Relaxed structures: R-3m RbLuSe2(11-20) on R-3m NaHF2(11-20)

2 cells of RbLuSe2(11-20) on 4 of NaHF2(11-20), with [2-201] along [4-40-1]; the film is strained by −1.7% and −3.7% in the plane and +1.6% along its normal. The learned potential PET-MAD placed the film on the substrate, for up to three pairs of terminations. DFT then relaxed up to 6 Å on each side of the interface, with the rest of the substrate held and the rest of the film rigid, and the same atoms of each slab alone.

The strained slab of R-3m RbLuSe2(11-20) alone (18 Lu, 18 Rb and 36 Se atoms), relaxed in r2SCAN+rVV10:
72
Lattice="-7.239 5.3564 0 -5.3923 -10.7129 0 0 0 30.72" pbc="T T F"
Rb -6.525 -7.968 6.55
Rb -7.449 0.067 6.55
Se -5.24 -4.757 6.898
Se -8.736 -3.146 6.896
Se -2.42 -0.468 6.896
Se -6.163 3.278 6.898
Lu -10.146 -5.29 7.476
Lu -3.83 -2.612 7.476
Lu -6.988 -3.95 8.946
Lu -0.672 -1.272 8.946
Rb -3.366 -6.629 8.96
Rb -4.29 1.406 8.96
Se -8.409 -6.308 9.179
Se -11.883 -4.27 9.178
Se -2.093 -3.629 9.179
Se -5.568 -1.592 9.178
Se -5.359 -4.889 11.159
Se -8.615 -3.009 11.159
Se -2.3 -0.331 11.159
Se -6.283 3.145 11.159
Rb -6.525 -7.966 11.254
Lu -10.145 -5.288 11.257
Lu -3.83 -2.61 11.257
Rb -7.448 0.069 11.254
Rb -3.366 -6.624 13.271
Se -8.506 -6.239 13.271
Se -11.782 -4.335 13.271
Lu -6.988 -3.949 13.27
Se -2.19 -3.561 13.271
Se -5.466 -1.657 13.271
Lu -0.672 -1.27 13.27
Rb -4.29 1.411 13.271
Rb -6.524 -7.963 15.36
Lu -10.146 -5.288 15.36
Se -5.348 -4.9 15.361
Se -8.624 -2.996 15.361
Lu -3.83 -2.609 15.36
Se -2.308 -0.318 15.361
Rb -7.447 0.072 15.36
Se -6.271 3.134 15.361
Rb -3.366 -6.624 17.45
Se -8.506 -6.239 17.45
Se -11.782 -4.335 17.45
Lu -6.988 -3.949 17.449
Se -2.19 -3.561 17.45
Se -5.466 -1.657 17.45
Lu -0.672 -1.27 17.449
Rb -4.29 1.411 17.45
Rb -6.523 -7.964 19.461
Lu -10.146 -5.288 19.476
Lu -3.831 -2.61 19.476
Rb -7.447 0.07 19.461
Se -5.347 -4.903 19.558
Se -8.628 -2.995 19.559
Se -2.312 -0.317 19.559
Se -6.27 3.131 19.558
Se -8.399 -6.318 21.546
Se -11.894 -4.257 21.548
Se -2.083 -3.64 21.546
Se -5.579 -1.579 21.548
Rb -3.366 -6.628 21.776
Lu -6.992 -3.949 21.78
Lu -0.676 -1.271 21.78
Rb -4.289 1.407 21.776
Lu -10.15 -5.288 23.254
Lu -3.834 -2.61 23.254
Se -5.242 -4.759 23.836
Se -8.742 -3.148 23.845
Se -2.427 -0.47 23.845
Se -6.165 3.276 23.836
Rb -6.52 -7.969 24.166
Rb -7.443 0.066 24.166
